Relaxed surfaces of Ba4As2Br (R-3m)

Miller indices refer to the conventional cell with roughly a = 4.7 Å, c = 45.3 Å. A slab's termination, or an adsorbate's site, needn't be the most stable one. Unless it was free, the lattice is the bulk crystal's, which may come from another functional.

A (0001) slab (2 As, 4 Ba and 1 Br atoms), relaxed in r2SCAN+rVV10:
7
Lattice="4.7419 0 0 -2.3709 4.1066 0 0 0 27.0565" pbc="T T F"
Ba 0 0 7.98
As 0 2.738 9.633
Ba 2.371 1.369 11.406
Br 0 0 13.528
Ba 0 2.738 15.65
As 2.371 1.369 17.424
Ba 0 0 19.077
